Relaxed structures from a DFT study of these cases:
- a 2-atom Co cluster on Rh(111)
- a single Co adatom on Rh(111)
- a 3-atom Co cluster on Rh(111)
- a 4-atom Co cluster on Rh(111)
- a 5-atom Co cluster on Rh(111)
- a 6-atom Co cluster on Rh(111)

They can include metastable forms and reference structures, such as a clean host or a free molecule. Learned potentials proposed many of the starting structures, and made any amorphous part.

A slab (Co4Rh64, net moment 10.8 μB), relaxed in RPBE with the first 32 atoms held:
68
Lattice="10.9002 0 0 5.4501 9.4399 0 0 0 25.5347" pbc="T T F"
Rh 1.362 0.787 2.035
Rh 4.088 0.787 2.035
Rh 6.812 0.787 2.035
Rh 9.538 0.787 2.035
Rh 2.725 3.147 2.035
Rh 5.45 3.147 2.035
Rh 8.175 3.147 2.035
Rh 10.9 3.147 2.035
Rh 4.088 5.506 2.035
Rh 6.812 5.506 2.035
Rh 9.538 5.506 2.035
Rh 12.262 5.506 2.035
Rh 5.45 7.866 2.035
Rh 8.175 7.866 2.035
Rh 10.9 7.866 2.035
Rh 13.625 7.866 2.035
Rh 2.725 1.573 4.259
Rh 5.45 1.573 4.259
Rh 8.175 1.573 4.259
Rh 10.9 1.573 4.259
Rh 4.088 3.933 4.259
Rh 6.812 3.933 4.259
Rh 9.538 3.933 4.259
Rh 12.262 3.933 4.259
Rh 5.45 6.293 4.259
Rh 8.175 6.293 4.259
Rh 10.9 6.293 4.259
Rh 13.625 6.293 4.259
Rh 6.812 8.653 4.259
Rh 9.538 8.653 4.259
Rh 12.262 8.653 4.259
Rh 14.988 8.653 4.259
Rh 5.45 0.003 6.445
Rh 10.9 0.003 6.432
Rh 2.732 4.718 6.447
Rh 8.168 4.718 6.448
Rh 4.084 7.074 6.437
Rh 6.816 7.074 6.437
Rh 9.533 7.08 6.448
Rh 12.267 7.08 6.448
Rh 1.365 2.35 6.454
Rh 4.091 2.366 6.451
Rh 6.809 2.366 6.451
Rh 9.535 2.35 6.454
Rh 5.45 4.725 6.453
Rh 10.9 4.716 6.451
Rh 8.167 9.436 6.457
Rh 13.633 9.435 6.457
Rh 4.094 0.796 8.643
Rh 6.806 0.796 8.643
Rh 2.716 3.136 8.645
Rh 8.185 3.136 8.645
Rh 10.9 3.148 8.646
Rh 9.553 5.502 8.64
Rh 12.247 5.502 8.64
Rh 5.45 7.874 8.56
Rh 10.9 7.871 8.638
Rh 1.389 0.806 8.702
Rh 9.511 0.806 8.701
Rh 5.45 3.145 8.705
Rh 4.02 5.488 8.684
Rh 6.88 5.488 8.685
Rh 8.225 7.885 8.698
Rh 13.576 7.885 8.698
Co 5.45 5.045 10.616
Co 4.261 7.137 10.589
Co 6.641 7.138 10.589
Co 5.45 9.253 10.591

A slab (Co4Rh64, net moment 9.3 μB), relaxed in r2SCAN+rVV10 with the first 32 atoms held:
68
Lattice="10.7147 0 0 5.3573 9.2792 0 0 0 25.1" pbc="T T F"
Rh 1.339 0.774 2
Rh 4.019 0.774 2
Rh 6.696 0.774 2
Rh 9.376 0.774 2
Rh 2.679 3.093 2
Rh 5.357 3.093 2
Rh 8.036 3.093 2
Rh 10.715 3.093 2
Rh 4.019 5.412 2
Rh 6.696 5.412 2
Rh 9.376 5.412 2
Rh 12.054 5.412 2
Rh 5.357 7.732 2
Rh 8.036 7.732 2
Rh 10.715 7.732 2
Rh 13.393 7.732 2
Rh 2.679 1.546 4.187
Rh 5.357 1.546 4.187
Rh 8.036 1.546 4.187
Rh 10.715 1.546 4.187
Rh 4.019 3.866 4.187
Rh 6.696 3.866 4.187
Rh 9.376 3.866 4.187
Rh 12.054 3.866 4.187
Rh 5.357 6.186 4.187
Rh 8.036 6.186 4.187
Rh 10.715 6.186 4.187
Rh 13.393 6.186 4.187
Rh 6.696 8.506 4.187
Rh 9.376 8.506 4.187
Rh 12.054 8.506 4.187
Rh 14.733 8.506 4.187
Rh 0 0.002 6.346
Rh 2.676 0.002 6.338
Rh 8.039 0.002 6.338
Rh 1.338 2.319 6.345
Rh 4.013 2.319 6.348
Rh 6.702 2.319 6.348
Rh 9.377 2.319 6.345
Rh 2.675 4.636 6.348
Rh 5.357 4.639 6.344
Rh 8.039 4.636 6.348
Rh 10.715 4.636 6.338
Rh 4.02 6.964 6.348
Rh 6.695 6.964 6.348
Rh 5.357 0.007 6.353
Rh 9.369 6.956 6.352
Rh 12.06 6.956 6.352
Rh 1.392 0.743 8.502
Rh 9.322 0.743 8.502
Rh 4.03 0.771 8.512
Rh 6.685 0.771 8.512
Rh 5.357 3.094 8.511
Rh 10.715 3.154 8.502
Rh 4.019 5.412 8.511
Rh 6.696 5.412 8.511
Rh 9.371 5.424 8.512
Rh 12.058 5.424 8.512
Rh 8.044 7.723 8.512
Rh 10.715 7.732 8.505
Rh 13.385 7.723 8.512
Rh 2.712 3.112 8.57
Rh 8.002 3.112 8.57
Rh 5.357 7.694 8.57
Co 10.715 0.137 10.43
Co 9.493 2.252 10.429
Co 11.936 2.252 10.429
Co 10.715 1.548 12.268

A slab (Co4Rh64, net moment 10 μB), relaxed in RPBE with the first 32 atoms held:
68
Lattice="10.9002 0 0 5.4501 9.4399 0 0 0 25.5347" pbc="T T F"
Rh 1.362 0.787 2.035
Rh 4.088 0.787 2.035
Rh 6.812 0.787 2.035
Rh 9.538 0.787 2.035
Rh 2.725 3.147 2.035
Rh 5.45 3.147 2.035
Rh 8.175 3.147 2.035
Rh 10.9 3.147 2.035
Rh 4.088 5.506 2.035
Rh 6.812 5.506 2.035
Rh 9.538 5.506 2.035
Rh 12.262 5.506 2.035
Rh 5.45 7.866 2.035
Rh 8.175 7.866 2.035
Rh 10.9 7.866 2.035
Rh 13.625 7.866 2.035
Rh 2.725 1.573 4.259
Rh 5.45 1.573 4.259
Rh 8.175 1.573 4.259
Rh 10.9 1.573 4.259
Rh 4.088 3.933 4.259
Rh 6.812 3.933 4.259
Rh 9.538 3.933 4.259
Rh 12.262 3.933 4.259
Rh 5.45 6.293 4.259
Rh 8.175 6.293 4.259
Rh 10.9 6.293 4.259
Rh 13.625 6.293 4.259
Rh 6.812 8.653 4.259
Rh 9.538 8.653 4.259
Rh 12.262 8.653 4.259
Rh 14.988 8.653 4.259
Rh 2.723 0.001 6.436
Rh 5.45 0.007 6.444
Rh 8.177 0.001 6.436
Rh 4.082 2.36 6.45
Rh 6.818 2.36 6.45
Rh 2.723 4.715 6.449
Rh 5.45 4.72 6.443
Rh 8.177 4.715 6.449
Rh 10.9 4.717 6.436
Rh 4.091 7.084 6.45
Rh 6.81 7.084 6.45
Rh 9.532 7.076 6.444
Rh 12.269 7.076 6.444
Rh 10.9 0.006 6.453
Rh 9.543 2.357 6.453
Rh 12.258 2.357 6.453
Rh 4.103 0.782 8.639
Rh 6.798 0.782 8.639
Rh 5.45 3.149 8.641
Rh 4.09 5.505 8.641
Rh 6.81 5.505 8.641
Rh 9.534 5.522 8.639
Rh 12.266 5.522 8.639
Rh 8.187 7.856 8.639
Rh 10.9 7.867 8.63
Rh 13.614 7.856 8.639
Rh 1.424 0.751 8.652
Rh 9.477 0.751 8.652
Rh 2.751 3.161 8.706
Rh 8.149 3.161 8.706
Rh 10.9 3.217 8.652
Rh 5.45 7.837 8.706
Co 10.9 0.172 10.596
Co 9.687 2.274 10.596
Co 12.114 2.274 10.596
Co 10.9 1.573 12.433

A slab (Co5Rh64, net moment 12.2 μB), relaxed in PBEsol with the first 32 atoms held:
69
Lattice="10.692 0 0 5.346 9.2596 0 0 0 25.047" pbc="T T F"
Rh 1.336 0.772 1.996
Rh 4.01 0.772 1.996
Rh 6.682 0.772 1.996
Rh 9.356 0.772 1.996
Rh 2.673 3.087 1.996
Rh 5.346 3.087 1.996
Rh 8.019 3.087 1.996
Rh 10.692 3.087 1.996
Rh 4.01 5.401 1.996
Rh 6.682 5.401 1.996
Rh 9.356 5.401 1.996
Rh 12.028 5.401 1.996
Rh 5.346 7.716 1.996
Rh 8.019 7.716 1.996
Rh 10.692 7.716 1.996
Rh 13.365 7.716 1.996
Rh 2.673 1.543 4.178
Rh 5.346 1.543 4.178
Rh 8.019 1.543 4.178
Rh 10.692 1.543 4.178
Rh 4.01 3.858 4.178
Rh 6.682 3.858 4.178
Rh 9.356 3.858 4.178
Rh 12.028 3.858 4.178
Rh 5.346 6.173 4.178
Rh 8.019 6.173 4.178
Rh 10.692 6.173 4.178
Rh 13.365 6.173 4.178
Rh 6.682 8.488 4.178
Rh 9.356 8.488 4.178
Rh 12.028 8.488 4.178
Rh 14.702 8.488 4.178
Rh 0.006 -0.001 6.317
Rh 2.672 0.009 6.331
Rh 5.348 0.009 6.332
Rh 8.015 -0.001 6.316
Rh 4.01 2.314 6.343
Rh 6.685 2.314 6.336
Rh 9.356 2.32 6.319
Rh 12.027 2.314 6.337
Rh 2.674 4.622 6.336
Rh 5.347 4.623 6.337
Rh 8.015 4.627 6.329
Rh 10.697 4.627 6.328
Rh 6.677 6.945 6.332
Rh 9.356 6.945 6.329
Rh 12.035 6.945 6.332
Rh 14.702 6.95 6.345
Rh 9.356 0.767 8.405
Rh 1.379 0.725 8.514
Rh 6.641 0.724 8.514
Rh 4.01 0.762 8.489
Rh 2.684 3.087 8.547
Rh 5.337 3.087 8.546
Rh 8.023 3.151 8.515
Rh 10.69 3.151 8.515
Rh 4.01 5.386 8.488
Rh 6.676 5.413 8.486
Rh 9.356 5.422 8.477
Rh 12.037 5.413 8.484
Rh 5.349 7.678 8.537
Rh 8.027 7.705 8.48
Rh 10.686 7.705 8.48
Rh 13.364 7.678 8.537
Co 8.147 0.159 10.402
Co 10.565 0.158 10.402
Co 6.957 2.162 10.402
Co 9.357 2.175 10.391
Co 11.755 2.161 10.403

A slab (Co5Rh64, net moment 11.3 μB), relaxed in PBEsol with the first 32 atoms held:
69
Lattice="10.692 0 0 5.346 9.2596 0 0 0 25.047" pbc="T T F"
Rh 1.336 0.772 1.996
Rh 4.01 0.772 1.996
Rh 6.682 0.772 1.996
Rh 9.356 0.772 1.996
Rh 2.673 3.087 1.996
Rh 5.346 3.087 1.996
Rh 8.019 3.087 1.996
Rh 10.692 3.087 1.996
Rh 4.01 5.401 1.996
Rh 6.682 5.401 1.996
Rh 9.356 5.401 1.996
Rh 12.028 5.401 1.996
Rh 5.346 7.716 1.996
Rh 8.019 7.716 1.996
Rh 10.692 7.716 1.996
Rh 13.365 7.716 1.996
Rh 2.673 1.543 4.178
Rh 5.346 1.543 4.178
Rh 8.019 1.543 4.178
Rh 10.692 1.543 4.178
Rh 4.01 3.858 4.178
Rh 6.682 3.858 4.178
Rh 9.356 3.858 4.178
Rh 12.028 3.858 4.178
Rh 5.346 6.173 4.178
Rh 8.019 6.173 4.178
Rh 10.692 6.173 4.178
Rh 13.365 6.173 4.178
Rh 6.682 8.488 4.178
Rh 9.356 8.488 4.178
Rh 12.028 8.488 4.178
Rh 14.702 8.488 4.178
Rh 2.675 0.001 6.3
Rh 8.023 0 6.334
Rh 4.01 2.318 6.342
Rh 6.685 2.316 6.333
Rh 9.36 2.31 6.343
Rh 12.03 2.321 6.316
Rh 2.678 4.632 6.333
Rh 5.348 4.633 6.334
Rh 8.017 4.636 6.343
Rh 10.687 4.627 6.333
Rh 6.673 6.944 6.322
Rh 9.362 6.942 6.316
Rh 12.033 6.948 6.333
Rh 14.699 6.943 6.329
Rh 5.341 9.252 6.322
Rh 10.695 9.258 6.343
Rh 1.352 0.8 8.41
Rh 8.052 7.715 8.41
Rh 4.058 0.799 8.548
Rh 6.704 0.779 8.487
Rh 9.354 0.775 8.545
Rh 2.681 3.084 8.544
Rh 5.363 3.102 8.487
Rh 8.026 3.09 8.486
Rh 10.697 3.101 8.492
Rh 3.999 5.389 8.483
Rh 6.685 5.399 8.545
Rh 9.37 5.398 8.492
Rh 12.025 5.399 8.479
Rh 5.301 7.69 8.518
Rh 10.693 7.724 8.544
Rh 13.349 7.713 8.483
Co 0.377 0.005 10.417
Co 6.875 7.268 10.417
Co 2.472 1.212 10.456
Co 8.968 8.48 10.455
Co 7.321 8.856 11.993

A slab (Co5Rh64, net moment 11.5 μB), relaxed in r2SCAN+rVV10 with the first 32 atoms held:
69
Lattice="10.7147 0 0 5.3573 9.2792 0 0 0 25.1" pbc="T T F"
Rh 1.339 0.774 2
Rh 4.019 0.774 2
Rh 6.696 0.774 2
Rh 9.376 0.774 2
Rh 2.679 3.093 2
Rh 5.357 3.093 2
Rh 8.036 3.093 2
Rh 10.715 3.093 2
Rh 4.019 5.412 2
Rh 6.696 5.412 2
Rh 9.376 5.412 2
Rh 12.054 5.412 2
Rh 5.357 7.732 2
Rh 8.036 7.732 2
Rh 10.715 7.732 2
Rh 13.393 7.732 2
Rh 2.679 1.546 4.187
Rh 5.357 1.546 4.187
Rh 8.036 1.546 4.187
Rh 10.715 1.546 4.187
Rh 4.019 3.866 4.187
Rh 6.696 3.866 4.187
Rh 9.376 3.866 4.187
Rh 12.054 3.866 4.187
Rh 5.357 6.186 4.187
Rh 8.036 6.186 4.187
Rh 10.715 6.186 4.187
Rh 13.393 6.186 4.187
Rh 6.696 8.506 4.187
Rh 9.376 8.506 4.187
Rh 12.054 8.506 4.187
Rh 14.733 8.506 4.187
Rh 9.376 2.316 6.337
Rh 6.696 6.959 6.349
Rh 5.36 9.273 6.335
Rh 13.389 9.273 6.332
Rh 2.676 0.008 6.353
Rh 5.359 0.006 6.351
Rh 4.018 2.313 6.351
Rh 6.702 2.316 6.353
Rh 12.05 2.316 6.353
Rh 2.676 4.634 6.352
Rh 5.361 4.635 6.352
Rh 8.037 4.633 6.351
Rh 10.715 4.634 6.351
Rh 9.376 6.96 6.359
Rh 12.055 6.961 6.35
Rh 14.732 6.968 6.354
Rh 1.382 0.752 8.548
Rh 4.017 0.768 8.522
Rh 6.653 0.756 8.54
Rh 9.372 0.766 8.451
Rh 10.719 3.158 8.549
Rh 4.019 5.409 8.516
Rh 6.692 5.425 8.519
Rh 9.377 5.44 8.515
Rh 12.06 5.426 8.519
Rh 8.041 7.728 8.516
Rh 10.713 7.73 8.517
Rh 2.705 3.109 8.563
Rh 5.33 3.11 8.564
Rh 8.033 3.158 8.552
Rh 5.363 7.69 8.558
Rh 13.391 7.69 8.569
Co 8.107 0.133 10.431
Co 10.61 0.092 10.432
Co 9.371 2.214 10.445
Co 6.885 2.259 10.471
Co 11.851 2.252 10.47

A slab (Co5Rh64, net moment 13.2 μB), relaxed in RPBE with the first 32 atoms held:
69
Lattice="10.9002 0 0 5.4501 9.4399 0 0 0 25.5347" pbc="T T F"
Rh 1.362 0.787 2.035
Rh 4.088 0.787 2.035
Rh 6.812 0.787 2.035
Rh 9.538 0.787 2.035
Rh 2.725 3.147 2.035
Rh 5.45 3.147 2.035
Rh 8.175 3.147 2.035
Rh 10.9 3.147 2.035
Rh 4.088 5.506 2.035
Rh 6.812 5.506 2.035
Rh 9.538 5.506 2.035
Rh 12.262 5.506 2.035
Rh 5.45 7.866 2.035
Rh 8.175 7.866 2.035
Rh 10.9 7.866 2.035
Rh 13.625 7.866 2.035
Rh 2.725 1.573 4.259
Rh 5.45 1.573 4.259
Rh 8.175 1.573 4.259
Rh 10.9 1.573 4.259
Rh 4.088 3.933 4.259
Rh 6.812 3.933 4.259
Rh 9.538 3.933 4.259
Rh 12.262 3.933 4.259
Rh 5.45 6.293 4.259
Rh 8.175 6.293 4.259
Rh 10.9 6.293 4.259
Rh 13.625 6.293 4.259
Rh 6.812 8.653 4.259
Rh 9.538 8.653 4.259
Rh 12.262 8.653 4.259
Rh 14.988 8.653 4.259
Rh 0.004 0 6.437
Rh 8.171 0 6.436
Rh 9.538 2.361 6.441
Rh 8.172 4.713 6.447
Rh 10.904 4.714 6.447
Rh 6.807 7.08 6.449
Rh 9.538 7.08 6.448
Rh 12.269 7.08 6.449
Rh 2.722 0.01 6.451
Rh 5.453 0.01 6.451
Rh 4.088 2.358 6.458
Rh 6.816 2.359 6.456
Rh 12.26 2.359 6.456
Rh 2.724 4.712 6.452
Rh 5.45 4.712 6.453
Rh 14.988 7.087 6.462
Rh 4.088 0.777 8.649
Rh 9.538 0.777 8.581
Rh 4.087 5.491 8.648
Rh 6.805 5.518 8.644
Rh 9.538 5.526 8.636
Rh 12.271 5.518 8.644
Rh 8.182 7.855 8.64
Rh 10.893 7.855 8.64
Rh 1.405 0.739 8.689
Rh 6.77 0.739 8.689
Rh 2.739 3.148 8.709
Rh 5.436 3.148 8.709
Rh 8.177 3.212 8.693
Rh 10.898 3.212 8.693
Rh 5.454 7.824 8.703
Rh 13.621 7.824 8.703
Co 8.298 0.155 10.621
Co 10.777 0.154 10.621
Co 7.082 2.212 10.621
Co 9.538 2.211 10.611
Co 11.993 2.211 10.621

A slab (Co5Rh64, net moment 11.1 μB), relaxed in r2SCAN+rVV10 with the first 32 atoms held:
69
Lattice="10.7147 0 0 5.3573 9.2792 0 0 0 25.1" pbc="T T F"
Rh 1.339 0.774 2
Rh 4.019 0.774 2
Rh 6.696 0.774 2
Rh 9.376 0.774 2
Rh 2.679 3.093 2
Rh 5.357 3.093 2
Rh 8.036 3.093 2
Rh 10.715 3.093 2
Rh 4.019 5.412 2
Rh 6.696 5.412 2
Rh 9.376 5.412 2
Rh 12.054 5.412 2
Rh 5.357 7.732 2
Rh 8.036 7.732 2
Rh 10.715 7.732 2
Rh 13.393 7.732 2
Rh 2.679 1.546 4.187
Rh 5.357 1.546 4.187
Rh 8.036 1.546 4.187
Rh 10.715 1.546 4.187
Rh 4.019 3.866 4.187
Rh 6.696 3.866 4.187
Rh 9.376 3.866 4.187
Rh 12.054 3.866 4.187
Rh 5.357 6.186 4.187
Rh 8.036 6.186 4.187
Rh 10.715 6.186 4.187
Rh 13.393 6.186 4.187
Rh 6.696 8.506 4.187
Rh 9.376 8.506 4.187
Rh 12.054 8.506 4.187
Rh 14.733 8.506 4.187
Rh 12.057 2.329 6.331
Rh 2.684 4.645 6.348
Rh 6.687 6.96 6.34
Rh 9.387 6.953 6.325
Rh 12.062 6.962 6.348
Rh 5.353 9.271 6.336
Rh 8.034 9.276 6.317
Rh 4.014 2.32 6.356
Rh 6.696 2.32 6.353
Rh 9.382 2.313 6.361
Rh 5.357 4.643 6.353
Rh 8.037 4.648 6.357
Rh 10.71 4.636 6.357
Rh 4.018 6.959 6.352
Rh 10.714 9.277 6.361
Rh 13.396 9.277 6.35
Rh 1.342 0.814 8.432
Rh 8.067 7.726 8.433
Rh 6.712 0.778 8.518
Rh 5.365 3.101 8.519
Rh 8.038 3.096 8.516
Rh 10.716 3.108 8.524
Rh 4.012 5.402 8.516
Rh 9.388 5.411 8.523
Rh 12.054 5.41 8.51
Rh 13.379 7.73 8.513
Rh 4.062 0.791 8.591
Rh 9.36 0.781 8.576
Rh 2.683 3.099 8.575
Rh 6.697 5.393 8.571
Rh 5.319 7.703 8.56
Rh 10.728 7.735 8.579
Co 0.339 0.044 10.446
Co 2.518 1.263 10.491
Co 6.853 7.215 10.46
Co 9.027 8.436 10.48
Co 7.334 8.868 12.055

A slab (Co5Rh64, net moment 11.9 μB), relaxed in RPBE with the first 32 atoms held:
69
Lattice="10.9002 0 0 5.4501 9.4399 0 0 0 25.5347" pbc="T T F"
Rh 1.362 0.787 2.035
Rh 4.088 0.787 2.035
Rh 6.812 0.787 2.035
Rh 9.538 0.787 2.035
Rh 2.725 3.147 2.035
Rh 5.45 3.147 2.035
Rh 8.175 3.147 2.035
Rh 10.9 3.147 2.035
Rh 4.088 5.506 2.035
Rh 6.812 5.506 2.035
Rh 9.538 5.506 2.035
Rh 12.262 5.506 2.035
Rh 5.45 7.866 2.035
Rh 8.175 7.866 2.035
Rh 10.9 7.866 2.035
Rh 13.625 7.866 2.035
Rh 2.725 1.573 4.259
Rh 5.45 1.573 4.259
Rh 8.175 1.573 4.259
Rh 10.9 1.573 4.259
Rh 4.088 3.933 4.259
Rh 6.812 3.933 4.259
Rh 9.538 3.933 4.259
Rh 12.262 3.933 4.259
Rh 5.45 6.293 4.259
Rh 8.175 6.293 4.259
Rh 10.9 6.293 4.259
Rh 13.625 6.293 4.259
Rh 6.812 8.653 4.259
Rh 9.538 8.653 4.259
Rh 12.262 8.653 4.259
Rh 14.988 8.653 4.259
Rh 6.814 2.36 6.449
Rh 12.264 2.365 6.434
Rh 10.895 4.717 6.449
Rh 4.086 7.079 6.447
Rh 6.803 7.08 6.442
Rh 9.543 7.079 6.434
Rh 5.445 9.431 6.442
Rh 8.174 9.439 6.421
Rh 4.086 2.361 6.461
Rh 9.542 2.354 6.459
Rh 2.73 4.722 6.451
Rh 5.451 4.723 6.452
Rh 8.172 4.727 6.459
Rh 12.267 7.083 6.451
Rh 10.9 9.438 6.461
Rh 13.629 9.439 6.451
Rh 1.376 0.818 8.583
Rh 6.834 0.794 8.647
Rh 8.181 3.15 8.646
Rh 5.467 3.161 8.647
Rh 4.077 5.494 8.642
Rh 12.259 5.504 8.639
Rh 8.209 7.863 8.583
Rh 13.61 7.863 8.642
Rh 4.135 0.814 8.724
Rh 9.535 0.79 8.71
Rh 2.733 3.146 8.71
Rh 10.903 3.163 8.65
Rh 6.815 5.502 8.71
Rh 9.553 5.501 8.65
Rh 5.407 7.841 8.69
Rh 10.903 7.874 8.71
Co 0.379 0.004 10.636
Co 7.005 7.405 10.636
Co 2.52 1.238 10.677
Co 9.145 8.644 10.677
Co 7.458 9.025 12.268

A slab (Co6Rh64, net moment 14.5 μB), relaxed in PBEsol with the first 32 atoms held:
70
Lattice="10.692 0 0 5.346 9.2596 0 0 0 25.047" pbc="T T F"
Rh 1.336 0.772 1.996
Rh 4.01 0.772 1.996
Rh 6.682 0.772 1.996
Rh 9.356 0.772 1.996
Rh 2.673 3.087 1.996
Rh 5.346 3.087 1.996
Rh 8.019 3.087 1.996
Rh 10.692 3.087 1.996
Rh 4.01 5.401 1.996
Rh 6.682 5.401 1.996
Rh 9.356 5.401 1.996
Rh 12.028 5.401 1.996
Rh 5.346 7.716 1.996
Rh 8.019 7.716 1.996
Rh 10.692 7.716 1.996
Rh 13.365 7.716 1.996
Rh 2.673 1.543 4.178
Rh 5.346 1.543 4.178
Rh 8.019 1.543 4.178
Rh 10.692 1.543 4.178
Rh 4.01 3.858 4.178
Rh 6.682 3.858 4.178
Rh 9.356 3.858 4.178
Rh 12.028 3.858 4.178
Rh 5.346 6.173 4.178
Rh 8.019 6.173 4.178
Rh 10.692 6.173 4.178
Rh 13.365 6.173 4.178
Rh 6.682 8.488 4.178
Rh 9.356 8.488 4.178
Rh 12.028 8.488 4.178
Rh 14.702 8.488 4.178
Rh 2.673 0.01 6.331
Rh 5.348 0.01 6.331
Rh 1.337 2.315 6.34
Rh 4.01 2.318 6.346
Rh 6.683 2.315 6.34
Rh 9.356 2.319 6.315
Rh 2.676 4.628 6.346
Rh 5.344 4.629 6.346
Rh 8.012 4.625 6.331
Rh 10.7 4.625 6.331
Rh 4.01 6.945 6.34
Rh 6.675 6.941 6.331
Rh 9.356 6.945 6.326
Rh 12.038 6.941 6.331
Rh 5.35 9.258 6.316
Rh 13.362 9.258 6.315
Rh 9.356 0.772 8.405
Rh 1.384 0.737 8.526
Rh 6.637 0.736 8.525
Rh 4.01 0.768 8.49
Rh 8.027 3.145 8.525
Rh 10.686 3.145 8.526
Rh 6.687 5.404 8.491
Rh 9.356 5.42 8.475
Rh 12.026 5.404 8.49
Rh 5.401 7.694 8.525
Rh 8.035 7.708 8.475
Rh 10.677 7.708 8.475
Rh 13.312 7.694 8.525
Rh 2.687 3.094 8.55
Rh 5.334 3.094 8.55
Rh 4.01 5.387 8.55
Co 8.17 0.087 10.409
Co 10.542 0.087 10.409
Co 9.356 2.141 10.409
Co 6.965 2.153 10.412
Co 11.747 2.152 10.413
Co 14.702 7.271 10.412

A slab (Co6Rh64, net moment 13.8 μB), relaxed in PBEsol with the first 32 atoms held:
70
Lattice="10.692 0 0 5.346 9.2596 0 0 0 25.047" pbc="T T F"
Rh 1.336 0.772 1.996
Rh 4.01 0.772 1.996
Rh 6.682 0.772 1.996
Rh 9.356 0.772 1.996
Rh 2.673 3.087 1.996
Rh 5.346 3.087 1.996
Rh 8.019 3.087 1.996
Rh 10.692 3.087 1.996
Rh 4.01 5.401 1.996
Rh 6.682 5.401 1.996
Rh 9.356 5.401 1.996
Rh 12.028 5.401 1.996
Rh 5.346 7.716 1.996
Rh 8.019 7.716 1.996
Rh 10.692 7.716 1.996
Rh 13.365 7.716 1.996
Rh 2.673 1.543 4.178
Rh 5.346 1.543 4.178
Rh 8.019 1.543 4.178
Rh 10.692 1.543 4.178
Rh 4.01 3.858 4.178
Rh 6.682 3.858 4.178
Rh 9.356 3.858 4.178
Rh 12.028 3.858 4.178
Rh 5.346 6.173 4.178
Rh 8.019 6.173 4.178
Rh 10.692 6.173 4.178
Rh 13.365 6.173 4.178
Rh 6.682 8.488 4.178
Rh 9.356 8.488 4.178
Rh 12.028 8.488 4.178
Rh 14.702 8.488 4.178
Rh 5.354 0.005 6.341
Rh 8.021 0.002 6.332
Rh 10.692 0.005 6.317
Rh 1.341 2.309 6.332
Rh 4.018 2.319 6.34
Rh 6.682 2.314 6.348
Rh 9.349 2.311 6.33
Rh 2.678 4.628 6.327
Rh 5.348 4.63 6.332
Rh 8.012 4.626 6.33
Rh 10.693 4.63 6.331
Rh 4.009 6.944 6.321
Rh 6.687 6.942 6.316
Rh 12.03 6.949 6.326
Rh 9.352 6.951 6.332
Rh 8.017 9.258 6.346
Rh 5.358 7.723 8.406
Rh 1.364 0.793 8.541
Rh 4.024 0.78 8.492
Rh 9.366 0.832 8.507
Rh 2.666 3.075 8.485
Rh 8.031 3.093 8.49
Rh 10.699 3.098 8.48
Rh 3.96 5.361 8.502
Rh 6.74 5.379 8.506
Rh 9.369 5.402 8.479
Rh 12.014 5.393 8.476
Rh 8.053 7.729 8.541
Rh 10.678 7.716 8.485
Rh 13.305 7.693 8.501
Rh 6.688 0.775 8.561
Rh 5.352 3.09 8.561
Co 5.343 4.981 10.446
Co 4.055 6.972 10.359
Co 6.545 6.958 10.411
Co 5.285 9.128 10.414
Co 13.663 9.084 10.444
Co 5.242 7.646 12.079

A slab (Co6Rh64, net moment 13.5 μB), relaxed in r2SCAN+rVV10 with the first 32 atoms held:
70
Lattice="10.7147 0 0 5.3573 9.2792 0 0 0 25.1" pbc="T T F"
Rh 1.339 0.774 2
Rh 4.019 0.774 2
Rh 6.696 0.774 2
Rh 9.376 0.774 2
Rh 2.679 3.093 2
Rh 5.357 3.093 2
Rh 8.036 3.093 2
Rh 10.715 3.093 2
Rh 4.019 5.412 2
Rh 6.696 5.412 2
Rh 9.376 5.412 2
Rh 12.054 5.412 2
Rh 5.357 7.732 2
Rh 8.036 7.732 2
Rh 10.715 7.732 2
Rh 13.393 7.732 2
Rh 2.679 1.546 4.187
Rh 5.357 1.546 4.187
Rh 8.036 1.546 4.187
Rh 10.715 1.546 4.187
Rh 4.019 3.866 4.187
Rh 6.696 3.866 4.187
Rh 9.376 3.866 4.187
Rh 12.054 3.866 4.187
Rh 5.357 6.186 4.187
Rh 8.036 6.186 4.187
Rh 10.715 6.186 4.187
Rh 13.393 6.186 4.187
Rh 6.696 8.506 4.187
Rh 9.376 8.506 4.187
Rh 12.054 8.506 4.187
Rh 14.733 8.506 4.187
Rh 9.375 2.323 6.323
Rh 5.36 9.277 6.324
Rh 13.391 9.277 6.323
Rh 2.675 0.007 6.357
Rh 5.361 0.007 6.357
Rh 4.018 2.317 6.358
Rh 6.7 2.318 6.358
Rh 12.051 2.318 6.358
Rh 5.36 4.641 6.358
Rh 8.031 4.632 6.356
Rh 10.719 4.632 6.357
Rh 13.391 4.641 6.358
Rh 6.688 6.959 6.357
Rh 9.375 6.959 6.361
Rh 12.063 6.959 6.357
Rh 14.733 6.963 6.358
Rh 9.375 0.773 8.433
Rh 4.018 0.769 8.525
Rh 6.701 5.415 8.525
Rh 9.375 5.429 8.517
Rh 12.05 5.415 8.525
Rh 8.05 7.724 8.517
Rh 10.7 7.724 8.518
Rh 1.386 0.746 8.561
Rh 6.65 0.746 8.561
Rh 2.705 3.108 8.573
Rh 5.331 3.108 8.573
Rh 8.036 3.147 8.561
Rh 10.714 3.147 8.561
Rh 4.018 5.382 8.573
Rh 5.404 7.706 8.561
Rh 13.347 7.706 8.561
Co 8.184 0.086 10.451
Co 10.566 0.086 10.451
Co 9.375 2.148 10.451
Co 6.919 2.191 10.479
Co 11.832 2.191 10.479
Co 14.733 7.216 10.479
